Relaxed structures from a DFT study of these cases:
- As in place of one Ta atom 1.3 Å below the Al-terminated Al3Ta(110) surface
- As in place of one Ta atom 4.0 Å below the Al-terminated Al3Ta(110) surface

They can include metastable forms, forms that only their symmetry keeps from distorting, and reference structures, such as a clean host or a free molecule. Many lattices were held, and may come from another functional. Learned potentials proposed many of the starting structures, and made any amorphous part.

A slab (42 Al, 1 As and 11 Ta atoms), relaxed in rev-vdW-DF2 with the first 18 atoms held:
54
Lattice="8.5481 0 0 -4.2741 8.1571 0 0 0 24.4" pbc="T T F"
Al 2.137 1.359 5.5
Al 6.411 1.359 5.5
Al -2.137 4.079 5.5
Al 2.137 4.079 5.5
Al -2.137 6.798 5.5
Al 2.137 6.798 5.5
Ta 0 0 6.859
Al 4.274 0 6.859
Al 0 2.719 6.859
Ta 4.274 2.719 6.859
Ta 0 5.438 6.859
Al 4.274 5.438 6.859
Al 2.137 1.359 8.219
Al 6.411 1.359 8.219
Al -2.137 4.079 8.219
Al 2.137 4.079 8.219
Al -2.137 6.798 8.219
Al 2.137 6.798 8.219
Ta 4.274 0.008 9.596
Ta 0 2.712 9.599
Al 4.274 2.729 9.59
Al 0 5.438 9.592
Ta 4.274 5.439 9.633
Al 4.274 8.147 9.584
Al 2.139 1.355 10.932
Al 6.409 1.355 10.931
Al 2.147 4.086 10.942
Al 6.401 4.085 10.941
Al -2.146 6.788 10.946
Al 2.145 6.788 10.946
Al 4.273 0.004 12.29
Al 0 2.699 12.291
Ta 4.274 2.739 12.309
Ta 0 5.43 12.326
Ta 4.274 8.13 12.295
Al 4.273 5.441 12.517
Al 2.138 1.347 13.615
Al 6.41 1.347 13.615
Al 2.135 4.041 13.644
Al 6.412 4.041 13.642
Al -2.132 6.808 13.662
Al 2.131 6.807 13.663
Ta 4.274 0.007 14.967
Ta 0 2.677 14.968
Al 4.271 8.046 15.142
Al 4.275 2.834 15.201
Al 0 5.412 15.158
Al 2.154 1.4 16.235
Al 6.393 1.398 16.235
Al -2.018 4.074 16.37
Al 2.016 4.074 16.376
Al -1.898 6.845 16.469
Al 1.898 6.843 16.472
As 4.278 5.826 16.614

A slab (42 Al, 1 As and 11 Ta atoms), relaxed in rev-vdW-DF2 with the first 18 atoms held:
54
Lattice="8.5481 0 0 -4.2741 8.1571 0 0 0 24.4" pbc="T T F"
Al 2.137 1.359 5.5
Al 6.411 1.359 5.5
Al -2.137 4.079 5.5
Al 2.137 4.079 5.5
Al -2.137 6.798 5.5
Al 2.137 6.798 5.5
Ta 0 0 6.859
Al 4.274 0 6.859
Al 0 2.719 6.859
Ta 4.274 2.719 6.859
Ta 0 5.438 6.859
Al 4.274 5.438 6.859
Al 2.137 1.359 8.219
Al 6.411 1.359 8.219
Al -2.137 4.079 8.219
Al 2.137 4.079 8.219
Al -2.137 6.798 8.219
Al 2.137 6.798 8.219
Ta 4.274 0 9.62
Ta 0 2.697 9.625
Al 4.275 2.726 9.581
Al 0 5.432 9.581
Ta 4.274 5.46 9.625
Al 0 0 9.721
Al 2.14 1.38 10.919
Al 6.408 1.38 10.919
Al -2.134 6.777 10.919
Al 2.134 6.777 10.919
Al -2.137 4.079 10.956
Al 2.137 4.079 10.956
Al 4.275 0.001 12.306
Al 0 2.681 12.332
Ta 4.274 2.695 12.3
Ta 0 5.463 12.3
Al 4.274 5.477 12.332
As 0 0 13.569
Al 2.23 1.419 13.72
Al 6.319 1.419 13.72
Al -2.137 4.08 13.668
Al 2.137 4.08 13.668
Al -2.045 6.74 13.72
Al 2.045 6.74 13.72
Ta 4.274 0.001 15.007
Ta 0 2.619 15.055
Ta 4.274 5.54 15.055
Al 4.274 2.793 15.24
Al 0 5.365 15.24
Al 0.001 0.001 16.148
Al -2.137 4.08 16.349
Al 2.137 4.08 16.349
Al 2.239 1.387 16.376
Al 6.309 1.387 16.375
Al -2.034 6.772 16.375
Al 2.035 6.772 16.375
